Relaxed structures from a DFT study of the aqueous equilibrium [Fe(CN)4(H2O)2]⁻ + CN⁻ ⇌ [Fe(CN)5(H2O)]²⁻ + H2O; ligand, in any protonation state: cyanide

They can include metastable forms and fragments. Learned potentials proposed many of the starting structures.

A dissolved species (5 C, 1 Fe, 2 H, 5 N and 1 O atoms, charge -2, sextet), relaxed in B3LYP-D4 in a continuum of water:
14
pbc="F F F"
Fe -0.179 0.024 -0.144
C 1.628 0.494 -1.257
N 2.595 0.753 -1.863
C -1.916 -0.465 1.068
N -2.862 -0.724 1.705
C -0.277 2.07 0.561
N -0.345 3.181 0.918
C 0.094 -2.083 -0.571
N 0.226 -3.218 -0.82
C -1.386 0.385 -1.858
N -2.048 0.587 -2.801
O 1.1 -0.357 1.638
H 1.754 -1.064 1.502
H 1.615 0.418 1.92

A dissolved species (5 C, 1 Fe and 5 N atoms, charge -2, sextet), relaxed in B3LYP-D4 in a continuum of water:
11
pbc="F F F"
Fe 0.002 -0.001 -0.002
C 0.708 -0.655 1.95
N 1.089 -1.007 2.998
C 1.324 -1.326 -0.918
N 2.066 -2.069 -1.429
C 0.599 1.947 0.431
N 0.93 3.04 0.677
C -1.927 -0.614 0.491
N -3.009 -0.955 0.769
C -0.702 0.645 -1.958
N -1.08 0.994 -3.009

A dissolved species (5 C, 1 Fe, 2 H, 5 N and 1 O atoms, charge -2, sextet), relaxed in B3LYP-D4 in a continuum of water:
14
pbc="F F F"
Fe 0.182 0.217 -0.037
C 1.629 3 -0.662
N 1.097 1.976 -0.433
C -1.673 0.827 -0.993
N -2.67 1.158 -1.506
C 0.807 -0.757 -1.869
N 1.155 -1.266 -2.863
C 1.912 -0.613 0.985
N 2.846 -1.05 1.535
C -0.621 0.833 1.882
N -1.043 1.185 2.914
O -0.828 -1.736 0.378
H -1.509 -1.68 1.069
H -1.286 -2.095 -0.401

A dissolved species (5 C, 1 Fe and 5 N atoms, charge -2, sextet), relaxed in B3LYP-D4 in a continuum of water:
11
pbc="F F F"
Fe 0.044 0.017 -0.039
C -1.471 1.195 -1.063
N -2.296 1.822 -1.605
C -0.328 1.133 1.689
N -0.535 1.758 2.655
C 1.403 -1.223 1.121
N 2.124 -1.893 1.753
C -1.06 -1.7 -0.489
N -1.679 -2.658 -0.74
C 2.325 0.948 -2.008
N 1.474 0.601 -1.272

A dissolved species (5 C, 1 Fe, 2 H, 5 N and 1 O atoms, charge -2, sextet), relaxed in B3LYP-D4 in a continuum of water:
14
pbc="F F F"
Fe -0.126 0.411 0.231
C 0.16 -1.791 -2.431
N 0.062 -1.058 -1.548
C 1.357 1.626 -0.819
N 2.16 2.284 -1.358
C -0.088 1.635 2
N -0.07 2.3 2.961
C 1.547 -0.79 1.05
N 2.433 -1.404 1.506
C -1.458 -1.088 1.128
N -2.177 -1.871 1.618
O -1.582 1.279 -0.639
H 0.255 -2.482 -3.263
H -2.472 0.95 -0.436

A dissolved species (5 C, 1 Fe and 5 N atoms, charge -2, sextet), relaxed in B3LYP-D4 in a continuum of water:
11
pbc="F F F"
Fe -0.001 -0.001 0
C -1.829 0.034 -1.006
N -2.852 0.054 -1.57
C 1.311 1.614 -0.167
N 2.045 2.517 -0.259
C -1.389 1.392 2.568
N -0.883 0.884 1.635
C 0.522 -1.646 1.174
N 0.815 -2.566 1.831
C 1.383 -1.396 -2.57
N 0.879 -0.887 -1.636

A dissolved species (5 C, 1 Fe, 2 H, 5 N and 1 O atoms, charge -2, sextet), relaxed in B3LYP-D4 in a continuum of water:
14
pbc="F F F"
Fe -0.035 0.167 -0.157
C -1.809 0.278 1.073
N -2.772 0.355 1.731
C -0.338 2.096 -1.008
N -0.51 3.156 -1.47
C -1.24 -0.772 -1.704
N -1.901 -1.256 -2.539
C 2.683 -0.463 -1.798
N 1.697 -0.252 -1.194
C 1.099 1.031 1.486
N 1.699 1.51 2.367
O 0.272 -1.835 0.755
H -0.053 -1.918 1.668
H 1.208 -2.096 0.791

A dissolved species (5 C, 1 Fe, 2 H, 5 N and 1 O atoms, charge -2, doublet), relaxed in B3LYP-D4 in a continuum of water:
14
pbc="F F F"
Fe 0.13 0.04 0.033
C 1.145 -0.209 -1.629
N 1.741 -0.367 -2.622
C 1.617 1.049 0.7
N 2.515 1.673 1.113
C -0.879 0.334 1.693
N -1.49 0.509 2.675
C 0.919 -1.543 0.884
N 1.383 -2.493 1.382
C -0.657 1.648 -0.778
N -1.135 2.601 -1.258
O -1.375 -1.114 -0.715
H -1.897 -0.7 -1.422
H -2.017 -1.428 -0.056

A dissolved species (5 C, 1 Fe, 2 H, 5 N and 1 O atoms, charge -2, doublet), relaxed in B3LYP-D4 in a continuum of water:
14
pbc="F F F"
Fe 0.081 -0.019 0.114
C -1.643 0.4 0.957
N -2.674 0.65 1.449
C 0.31 1.851 -0.447
N 0.437 2.963 -0.788
C 1.808 -0.411 -0.73
N 2.831 -0.651 -1.244
C 1.032 0.314 1.744
N 1.607 0.529 2.739
C -0.165 -1.866 0.731
N -0.312 -2.969 1.091
O -0.861 -0.461 -1.64
H -0.62 0.118 -2.382
H -1.831 -0.449 -1.595

A dissolved species (5 C, 1 Fe, 2 H, 5 N and 1 O atoms, charge -2, doublet), relaxed in B3LYP-D4 in a continuum of water:
14
pbc="F F F"
Fe 0.136 0.136 0.195
C -1.452 -0.21 -2.482
N -0.869 -0.085 -1.499
C -0.035 -1.79 0.559
N -0.135 -2.935 0.776
C -1.558 0.325 1.194
N -2.563 0.459 1.776
C 1.821 -0.337 -0.72
N 2.822 -0.597 -1.266
C 1.115 0.393 1.824
N 1.718 0.572 2.811
O 0.254 1.964 -0.222
H -2.002 -0.332 -3.409
H 0.747 2.436 0.465

A dissolved species (5 C, 1 Fe and 5 N atoms, charge -2, doublet), relaxed in B3LYP-D4 in a continuum of water:
11
pbc="F F F"
Fe -0.249 0.223 -0.019
C -1.979 -0.433 -2.486
N -1.314 -0.195 -1.547
C 0.812 1.556 -0.991
N 1.426 2.355 -1.582
C -1.383 -0.838 1.178
N -2.075 -1.465 1.881
C 0.701 0.794 1.563
N 1.263 1.152 2.523
C 1.011 -1.144 -0.194
N 1.788 -2.006 -0.327

A dissolved species (5 C, 1 Fe, 2 H, 5 N and 1 O atoms, charge -2, doublet), relaxed in B3LYP-D4 in a continuum of water:
14
pbc="F F F"
Fe 0.072 0.041 0.124
C 1.537 1.1 -0.579
N 2.409 1.744 -1.016
C 0.944 0.141 1.824
N 1.473 0.186 2.865
C 1.091 -1.552 -0.423
N 1.686 -2.504 -0.75
C -0.933 1.653 0.646
N -1.533 2.611 0.946
C -2.229 -1.75 1.239
N -1.37 -1.071 0.818
O -0.856 0.081 -1.704
H -1.802 -0.135 -1.641
H -0.487 -0.545 -2.35

A dissolved species (5 C, 1 Fe, 2 H, 5 N and 1 O atoms, charge -2, doublet), relaxed in B3LYP-D4 in a continuum of water:
14
pbc="F F F"
Fe 0.098 0.028 -0.124
C -0.91 1.453 -1.033
N -1.505 2.305 -1.567
C 1.069 -1.411 0.803
N 1.639 -2.263 1.365
C -1.348 -1.169 -0.607
N -2.225 -1.893 -0.877
C 0.967 -0.541 -1.73
N 1.501 -0.873 -2.714
C 2.402 2.021 0.559
N 1.536 1.27 0.313
O -0.842 0.551 1.623
H -0.571 0.024 2.393
H -1.812 0.498 1.596

A dissolved species (5 C, 1 Fe, 2 H, 5 N and 1 O atoms, charge -2, doublet), relaxed in B3LYP-D4 in a continuum of water:
14
pbc="F F F"
Fe 0.003 0.112 -0.108
C -1.616 0.25 0.955
N -2.585 0.326 1.604
C -0.35 1.798 -0.944
N -0.56 2.834 -1.442
C -1.098 -0.705 -1.513
N -1.746 -1.205 -2.347
C 2.616 -0.173 -1.794
N 1.638 -0.06 -1.156
C 1.025 0.974 1.342
N 1.631 1.476 2.206
O 0.392 -1.73 0.705
H -0.387 -2.188 1.061
H 1.038 -1.709 1.43

A dissolved species with 12 outer waters (5 C, 1 Fe, 26 H, 5 N and 13 O atoms, charge -2, doublet), relaxed in B3LYP-D4 in a continuum of water:
50
pbc="F F F"
Fe 0.86 -0.1 0.144
C -0.177 -0.101 1.805
N -0.839 -0.083 2.768
C 1.06 1.845 0.176
N 1.153 3.01 0.146
C 1.964 -0.058 -1.474
N 2.593 0 -2.457
C 2.475 -0.284 1.185
N 3.449 -0.391 1.818
C 0.686 -2.047 0.119
N 0.561 -3.209 0.117
O -0.796 0.075 -0.937
H -1.211 0.981 -0.886
H -1.538 -0.563 -0.704
O -3.498 0.891 1.218
H -2.803 0.726 1.877
H -3.072 1.498 0.575
O -2.243 -3.573 1.208
H -2.239 -3.222 2.13
H -1.304 -3.586 0.945
O 0.321 -6.037 0.012
H 0.397 -5.056 0.052
H -0.585 -6.22 0.303
O -1.998 2.451 -0.612
H -1.33 2.93 -0.094
H -2.008 2.915 -1.492
O -2.21 -2.442 3.74
H -1.767 -1.598 3.508
H -3.097 -2.181 4.031
O -1.754 3.733 -2.984
H -1.816 3.115 -3.728
H -0.782 3.916 -2.88
O 4.21 -0.809 -4.676
H 3.637 -0.533 -3.926
H 3.592 -1.15 -5.339
O -2.913 -1.376 -0.322
H -2.716 -2.156 0.253
H -3.258 -0.677 0.28
O 0.879 4.229 -2.497
H 1.441 3.62 -3.033
H 0.99 3.912 -1.576
O 2.478 2.507 -3.983
H 2.537 1.651 -3.512
H 2.081 2.287 -4.84
O -2.503 1.191 4.765
H -1.924 0.756 4.105
H -3.272 1.482 4.251
O 5.802 -0.674 3.359
H 4.969 -0.584 2.841
H 5.519 -1.011 4.222

A dissolved species with 12 outer waters (5 C, 1 Fe, 26 H, 5 N and 13 O atoms, charge -2, doublet), relaxed in B3LYP-D4 in a continuum of water:
50
pbc="F F F"
Fe 0.701 -0.533 1.033
C -0.926 0.177 1.868
N -1.936 0.597 2.28
C 1.558 1.224 0.927
N 2.039 2.283 0.805
C 2.327 -1.258 0.208
N 3.274 -1.672 -0.337
C 1.483 -0.784 2.782
N 1.956 -0.934 3.838
C -0.128 -2.303 1.17
N -0.631 -3.355 1.233
O -0.11 -0.223 -0.73
H 0.462 -0.062 -1.538
H -0.964 -0.679 -1.001
O -1.275 -0.349 -3.976
H -0.387 -0.073 -3.67
H -1.73 -0.644 -3.161
O 1.246 0.417 -2.891
H 1.44 1.358 -2.684
H 2.118 -0.035 -3.004
O -3.797 0.721 0.015
H -3.238 0.74 0.822
H -3.611 1.567 -0.422
O -2.432 -1.148 -1.5
H -2.653 -2.063 -1.203
H -3.006 -0.532 -0.982
O 1.479 3.021 -1.96
H 1.842 2.933 -1.054
H 1.895 3.809 -2.341
O -2.896 -3.699 -0.563
H -2.143 -3.716 0.064
H -2.689 -4.385 -1.215
O -1.779 4.05 0.918
H -2.329 4.762 0.559
H -1.596 3.455 0.146
O 3.162 -1.276 6.37
H 3.68 -0.474 6.531
H 2.75 -1.135 5.486
O 3.615 -0.978 -3.077
H 3.651 -1.269 -2.137
H 4.397 -0.417 -3.194
O 0.847 4.863 1.476
H -0.092 4.627 1.301
H 1.334 4.04 1.27
O -1.175 2.435 -1.196
H -0.937 1.535 -0.898
H -0.328 2.782 -1.548
O -1.272 -6.048 1.952
H -1.069 -5.121 1.695
H -2.127 -6.232 1.534

A dissolved species with 12 outer waters (5 C, 1 Fe, 26 H, 5 N and 13 O atoms, charge -2, doublet), relaxed in B3LYP-D4 in a continuum of water:
50
pbc="F F F"
Fe 0.423 0.97 -0.377
C 1.043 0.715 -2.219
N 1.378 0.564 -3.328
C 2.177 1.644 0.07
N 3.237 2.051 0.338
C -0.145 1.27 1.475
N -0.48 1.435 2.581
C 1.002 -0.803 0.218
N 1.303 -1.865 0.599
C -0.116 2.775 -0.922
N -0.446 3.847 -1.247
O -1.341 0.225 -0.874
H -1.868 0.742 -1.558
H -1.955 -0.083 -0.138
O -1.207 0.706 5.157
H -0.567 1.092 5.775
H -0.935 1.039 4.264
O -0.884 -1.995 4.852
H -1.565 -2.434 5.385
H -1.014 -1.026 5.016
O -2.075 -0.479 -4.62
H -1.265 -0.239 -5.127
H -1.761 -1.122 -3.943
O 5.842 2.999 0.884
H 6.008 3.709 0.245
H 4.929 2.688 0.677
O -2.897 -0.683 1.035
H -3.635 -1.178 0.648
H -2.333 -1.368 1.49
O -1.309 6.376 -2.122
H -1.027 5.483 -1.808
H -2.274 6.373 -2.031
O 3.828 -3.945 3.724
H 3.123 -4.091 3.048
H 4.566 -4.499 3.43
O 0.299 0.263 -5.886
H 0.797 0.357 -5.038
H 0.721 -0.48 -6.344
O -2.639 1.457 -2.799
H -2.441 0.824 -3.542
H -2.145 2.265 -3.009
O -1.261 -2.499 2.185
H -1.109 -2.312 3.145
H -0.409 -2.318 1.749
O 1.837 -4.325 1.84
H 1.654 -3.468 1.385
H 1.001 -4.552 2.275
O -1.136 -2.066 -2.516
H -1.776 -2.71 -2.178
H -1.152 -1.332 -1.865

A dissolved species with 12 outer waters (5 C, 1 Fe, 26 H, 5 N and 13 O atoms, charge -2, doublet), relaxed in B3LYP-D4 in a continuum of water:
50
pbc="F F F"
Fe 0.637 0.204 0.706
C 1.904 0.265 -0.787
N 2.619 0.311 -1.71
C 2.064 0.72 1.905
N 2.922 1.033 2.63
C -0.634 0.204 2.195
N -1.454 0.226 3.028
C 1.033 -1.669 1.142
N 1.262 -2.785 1.394
C 0.287 2.098 0.354
N 0.037 3.221 0.143
O -0.773 -0.374 -0.54
H -1.072 0.256 -1.257
H -1.603 -0.811 -0.19
O -0.766 0.184 -4.762
H 0.052 0.698 -4.545
H -0.502 -0.746 -4.704
O -2.948 2.374 1.027
H -2.648 1.717 1.68
H -2.116 2.746 0.682
O 2.54 -5.474 4.752
H 2.307 -5.457 3.792
H 3.5 -5.598 4.767
O -3.736 -1.437 2.812
H -3.009 -0.818 3.05
H -4.552 -0.951 3.007
O 1.343 1.796 -3.997
H 0.799 2.483 -3.542
H 1.797 1.326 -3.273
O -0.439 3.54 -2.737
H -1.048 2.768 -2.653
H -0.156 3.682 -1.813
O -3.126 -1.42 0.09
H -3.633 -0.668 -0.291
H -3.378 -1.443 1.042
O 1.868 -5.41 2.072
H 1.622 -4.485 1.813
H 1.081 -5.943 1.884
O -4.13 0.946 -0.989
H -3.781 1.521 -0.261
H -5.046 1.225 -1.137
O 4.556 0.045 -3.779
H 4.257 0.643 -4.48
H 3.884 0.148 -3.068
O -1.796 1.178 -2.429
H -2.74 1.081 -2.177
H -1.639 0.723 -3.291
O 4.973 1.809 4.41
H 4.257 1.565 3.777
H 5.125 2.754 4.257
